Relaxed surfaces of Mg26O25 (Pmmm)

Miller indices refer to the conventional cell with roughly a = 14.6 Å, b = 2.9 Å, c = 13.1 Å. A slab's termination, or an adsorbate's site, needn't be the most stable one. Unless it was free, the lattice is the bulk crystal's, which may come from another functional.

A (001) slab (52 Mg and 50 O atoms), relaxed in r2SCAN:
102
Lattice="2.9395 0 0 0 29.2844 0 0 0 27.4537" pbc="T T F"
Mg 0 0 7.152
O 0 0 9.383
Mg 1.47 1.518 9.469
O 0 2.953 9.472
Mg 1.47 4.419 9.493
O 0 5.876 9.465
Mg 1.47 7.338 9.508
O 0 8.8 9.476
Mg 1.47 10.261 9.52
O 0 11.723 9.486
Mg 1.47 13.183 9.526
O 0 14.642 9.489
Mg 1.47 16.102 9.526
O 0 17.562 9.486
Mg 1.47 19.024 9.52
O 0 20.484 9.476
Mg 1.47 21.946 9.508
O 0 23.408 9.465
Mg 1.47 24.866 9.493
O 0 26.332 9.472
Mg 1.47 27.766 9.469
Mg 0 0 11.578
O 1.47 1.459 11.57
Mg 0 2.94 11.588
O 1.47 4.401 11.603
Mg 0 5.866 11.599
O 1.47 7.329 11.612
Mg 0 8.792 11.611
O 1.47 10.257 11.625
Mg 0 11.718 11.621
O 1.47 13.181 11.635
Mg 0 14.642 11.626
O 1.47 16.103 11.635
Mg 0 17.566 11.621
O 1.47 19.027 11.625
Mg 0 20.493 11.611
O 1.47 21.955 11.612
Mg 0 23.419 11.599
O 1.47 24.884 11.603
Mg 0 26.345 11.588
O 1.47 27.826 11.57
O 0 0 13.696
Mg 1.47 1.464 13.704
O 0 2.924 13.704
Mg 1.47 4.394 13.714
O 0 5.857 13.722
Mg 1.47 7.321 13.727
O 0 8.786 13.732
Mg 1.47 10.248 13.739
O 0 11.718 13.75
Mg 1.47 13.178 13.75
Mg 1.47 16.106 13.75
O 0 17.566 13.75
Mg 1.47 19.037 13.739
O 0 20.499 13.732
Mg 1.47 21.963 13.727
O 0 23.428 13.722
Mg 1.47 24.89 13.714
O 0 26.36 13.704
Mg 1.47 27.821 13.704
O 0 14.642 13.758
Mg 0 0 15.828
O 1.47 1.461 15.819
Mg 0 2.924 15.833
O 1.47 4.385 15.828
Mg 0 5.85 15.843
O 1.47 7.313 15.842
O 1.47 21.971 15.842
Mg 0 23.434 15.843
O 1.47 24.899 15.828
Mg 0 26.36 15.833
O 1.47 27.824 15.819
Mg 0 8.776 15.855
O 1.47 10.241 15.851
Mg 0 11.703 15.866
O 1.47 13.184 15.884
Mg 0 14.642 15.876
O 1.47 16.101 15.884
Mg 0 17.582 15.866
O 1.47 19.043 15.851
Mg 0 20.508 15.855
Mg 1.47 1.46 17.927
Mg 1.47 4.381 17.934
Mg 1.47 7.304 17.946
Mg 1.47 21.981 17.946
Mg 1.47 24.903 17.934
Mg 1.47 27.825 17.927
O 0 0 17.964
O 0 2.92 17.967
O 0 5.842 17.978
O 0 8.766 17.988
Mg 1.47 10.224 17.961
O 0 11.69 17.982
Mg 1.47 13.124 17.984
Mg 1.47 16.16 17.984
O 0 17.595 17.982
Mg 1.47 19.061 17.961
O 0 20.518 17.988
O 0 23.443 17.978
O 0 26.365 17.967
O 0 14.642 18.071
Mg 0 14.642 20.302

A (510) slab (130 Mg and 125 O atoms), relaxed in r2SCAN:
255
Lattice="13.1337 0 0 0 20.7465 0 0 0 22.674" pbc="T T F"
Mg 6.567 10.136 7.019
O 0 2.007 7.139
O 2.033 4.074 7.149
O 11.101 4.074 7.149
O 0 6.193 7.115
Mg 0 8.252 7.145
O 2.145 8.284 7.1
O 10.989 8.284 7.1
O 0 10.317 7.083
Mg 2.092 10.33 7.146
Mg 11.041 10.33 7.146
O 4.502 10.465 7.134
O 8.632 10.465 7.134
Mg 0 12.396 7.137
O 2.091 12.383 7.103
O 11.042 12.383 7.103
O 0 14.464 7.095
O 2.049 16.556 7.133
O 11.085 16.556 7.133
O 0 18.623 7.124
Mg 2.058 2.008 7.193
O 4.114 1.996 7.213
O 9.02 1.996 7.213
Mg 11.076 2.008 7.193
Mg 0 4.08 7.18
Mg 2.074 6.148 7.174
O 4.093 6.092 7.178
O 9.04 6.092 7.178
Mg 11.06 6.148 7.174
Mg 4.196 8.109 7.175
Mg 8.938 8.109 7.175
Mg 2.068 14.491 7.16
O 4.127 14.52 7.196
O 9.007 14.52 7.196
Mg 11.066 14.491 7.16
Mg 0 16.558 7.159
Mg 2.064 18.628 7.18
O 4.123 18.624 7.21
O 9.011 18.624 7.21
Mg 11.07 18.628 7.18
Mg 0 20.692 7.18
O 2.049 20.687 7.154
O 11.085 20.687 7.154
Mg 4.053 4.052 7.264
Mg 9.08 4.052 7.264
Mg 4.108 12.503 7.262
Mg 9.025 12.503 7.262
Mg 4.061 16.571 7.267
Mg 9.072 16.571 7.267
Mg 4.058 20.689 7.278
Mg 9.075 20.689 7.278
Mg 4.237 6.103 9.23
Mg 8.897 6.103 9.23
Mg 6.567 8.13 9.213
Mg 2.13 8.247 9.229
Mg 11.004 8.247 9.229
O 0 8.255 9.21
O 4.293 8.262 9.214
O 8.841 8.262 9.214
Mg 0 10.315 9.211
O 2.135 10.323 9.196
O 10.999 10.323 9.196
O 0 12.385 9.214
Mg 2.088 12.4 9.243
Mg 11.046 12.4 9.243
Mg 0 14.471 9.234
O 2.066 14.476 9.246
O 11.068 14.476 9.246
O 0 16.546 9.248
Mg 0 2.018 9.274
O 2.061 2.009 9.29
Mg 4.161 2.003 9.277
Mg 8.973 2.003 9.277
O 11.073 2.009 9.29
O 0 4.099 9.278
Mg 2.079 4.088 9.286
O 4.161 4.055 9.28
O 8.972 4.055 9.28
Mg 11.055 4.088 9.286
Mg 0 6.177 9.253
O 2.094 6.178 9.262
O 11.04 6.178 9.262
Mg 4.271 10.381 9.265
Mg 8.863 10.381 9.265
O 4.188 12.443 9.269
O 8.946 12.443 9.269
Mg 4.162 14.499 9.269
Mg 8.972 14.499 9.269
Mg 2.067 16.551 9.263
O 4.193 16.554 9.281
O 8.941 16.554 9.281
Mg 11.066 16.551 9.263
Mg 0 18.622 9.256
O 2.068 18.618 9.275
Mg 4.159 18.619 9.271
Mg 8.975 18.619 9.271
O 11.066 18.618 9.275
O 0 20.69 9.275
Mg 2.068 20.692 9.283
O 4.192 20.68 9.292
O 8.941 20.68 9.292
Mg 11.066 20.692 9.283
Mg 4.259 4.047 11.33
Mg 8.875 4.047 11.33
O 0 6.169 11.337
Mg 2.126 6.169 11.337
O 4.274 6.169 11.337
Mg 6.567 6.169 11.337
O 8.86 6.169 11.337
Mg 11.008 6.169 11.337
Mg 0 8.239 11.306
O 2.114 8.246 11.299
O 11.019 8.246 11.299
Mg 4.259 8.291 11.344
Mg 8.875 8.291 11.344
O 0 10.314 11.286
Mg 2.108 10.319 11.305
Mg 11.026 10.319 11.305
O 4.199 10.352 11.32
O 8.935 10.352 11.32
Mg 0 12.391 11.314
O 2.079 12.398 11.311
Mg 4.176 12.412 11.329
Mg 8.958 12.412 11.329
O 11.055 12.398 11.311
O 0 14.468 11.321
Mg 2.086 14.469 11.327
O 4.215 14.48 11.332
O 8.918 14.48 11.332
Mg 11.048 14.469 11.327
Mg 0 16.542 11.337
O 2.081 16.542 11.337
Mg 4.169 16.542 11.337
Mg 8.964 16.542 11.337
O 11.053 16.542 11.337
Mg 2.086 18.615 11.347
O 4.215 18.605 11.342
O 8.918 18.605 11.342
Mg 11.048 18.615 11.347
Mg 4.176 20.672 11.345
Mg 8.958 20.672 11.345
O 0 2.024 11.388
Mg 2.108 2.019 11.369
O 4.199 1.986 11.354
O 8.935 1.986 11.354
Mg 11.026 2.019 11.369
Mg 0 4.099 11.368
O 2.114 4.092 11.375
O 11.019 4.092 11.375
O 0 18.616 11.353
Mg 0 20.693 11.36
O 2.079 20.687 11.363
O 11.055 20.687 11.363
Mg 4.271 1.957 13.409
Mg 8.863 1.957 13.409
Mg 2.13 4.091 13.445
Mg 11.004 4.091 13.445
Mg 0 6.161 13.421
O 2.094 6.16 13.412
Mg 4.237 6.235 13.444
Mg 8.897 6.235 13.444
O 11.04 6.16 13.412
O 0 8.239 13.396
Mg 2.079 8.25 13.388
O 4.161 8.283 13.394
O 8.972 8.283 13.394
Mg 11.055 8.25 13.388
Mg 0 10.32 13.4
O 2.061 10.329 13.383
Mg 4.161 10.335 13.397
Mg 8.973 10.335 13.397
O 11.073 10.329 13.383
O 0 12.395 13.399
Mg 2.068 12.393 13.391
O 4.192 12.404 13.382
O 8.941 12.404 13.382
Mg 11.066 12.393 13.391
Mg 0 14.463 13.418
O 2.068 14.466 13.399
Mg 4.159 14.465 13.403
Mg 8.975 14.465 13.403
O 11.066 14.466 13.399
O 0 16.539 13.426
Mg 2.067 16.533 13.411
O 4.193 16.53 13.393
O 8.941 16.53 13.393
Mg 11.066 16.533 13.411
Mg 0 18.614 13.44
O 2.066 18.609 13.428
Mg 4.162 18.585 13.405
Mg 8.972 18.585 13.405
O 11.068 18.609 13.428
O 4.188 20.641 13.405
O 8.946 20.641 13.405
Mg 2.088 20.685 13.431
Mg 11.046 20.685 13.431
Mg 0 2.023 13.463
O 2.135 2.015 13.478
O 10.999 2.015 13.478
O 0 4.083 13.464
O 4.293 4.076 13.46
O 8.841 4.076 13.46
Mg 6.567 4.208 13.461
O 0 20.7 13.46
Mg 4.053 8.286 15.41
Mg 9.08 8.286 15.41
Mg 4.058 12.396 15.396
Mg 9.075 12.396 15.396
Mg 4.061 16.514 15.407
Mg 9.072 16.514 15.407
Mg 4.108 20.581 15.412
Mg 9.025 20.581 15.412
O 4.502 1.873 15.54
O 8.632 1.873 15.54
Mg 2.092 2.008 15.528
Mg 11.041 2.008 15.528
Mg 0 4.086 15.529
Mg 4.196 4.229 15.499
Mg 8.938 4.229 15.499
Mg 2.074 6.19 15.5
O 4.093 6.246 15.496
O 9.04 6.246 15.496
Mg 11.06 6.19 15.5
Mg 0 8.258 15.494
O 2.033 8.264 15.525
O 11.101 8.264 15.525
O 0 10.331 15.535
Mg 2.058 10.33 15.481
O 4.114 10.342 15.461
O 9.02 10.342 15.461
Mg 11.076 10.33 15.481
Mg 0 12.392 15.494
O 2.049 12.398 15.52
O 11.085 12.398 15.52
Mg 2.064 14.457 15.494
O 4.123 14.461 15.464
O 9.011 14.461 15.464
Mg 11.07 14.457 15.494
Mg 0 16.527 15.515
O 2.049 16.529 15.541
O 11.085 16.529 15.541
Mg 2.068 18.594 15.514
O 4.127 18.564 15.478
O 9.007 18.564 15.478
Mg 11.066 18.594 15.514
Mg 0 20.689 15.537
O 0 2.021 15.591
O 2.145 4.054 15.574
O 10.989 4.054 15.574
O 0 6.145 15.559
O 0 14.461 15.55
O 0 18.62 15.579
O 2.091 20.701 15.571
O 11.042 20.701 15.571
Mg 6.567 2.202 15.655

A (001) slab (26 Mg and 25 O atoms), relaxed in r2SCAN with the first 20 atoms held:
51
Lattice="2.9395 0 0 0 14.6422 0 0 0 25.1831" pbc="T T F"
Mg 0 0 11.597
O 1.47 1.459 11.598
Mg 0 2.931 11.606
O 1.47 4.395 11.617
Mg 0 5.858 11.608
O 1.47 7.321 11.612
Mg 0 8.784 11.608
O 1.47 10.247 11.617
Mg 0 11.711 11.606
O 1.47 13.183 11.598
O 0 0 13.727
Mg 1.47 1.462 13.727
O 0 2.924 13.727
Mg 1.47 4.394 13.727
O 0 5.858 13.727
Mg 1.47 7.321 13.727
O 0 8.784 13.727
Mg 1.47 10.248 13.727
O 0 11.718 13.727
Mg 1.47 13.18 13.727
Mg 0 0 7.16
O 0 0 9.415
Mg 1.47 1.511 9.487
O 0 2.942 9.488
Mg 1.47 4.407 9.504
O 0 5.86 9.473
Mg 1.47 7.321 9.506
O 0 8.782 9.473
Mg 1.47 10.235 9.504
O 0 11.7 9.488
Mg 1.47 13.131 9.487
Mg 0 0 15.85
O 1.47 1.464 15.842
Mg 0 2.927 15.848
O 1.47 4.392 15.843
Mg 0 5.857 15.848
O 1.47 7.321 15.844
Mg 0 8.785 15.848
O 1.47 10.251 15.843
Mg 0 11.715 15.848
O 1.47 13.179 15.842
Mg 1.47 1.463 17.944
Mg 1.47 4.392 17.945
Mg 1.47 7.321 17.945
Mg 1.47 10.25 17.945
Mg 1.47 13.179 17.944
O 0 0 17.983
O 0 2.927 17.988
O 0 5.856 17.987
O 0 8.786 17.987
O 0 11.716 17.988
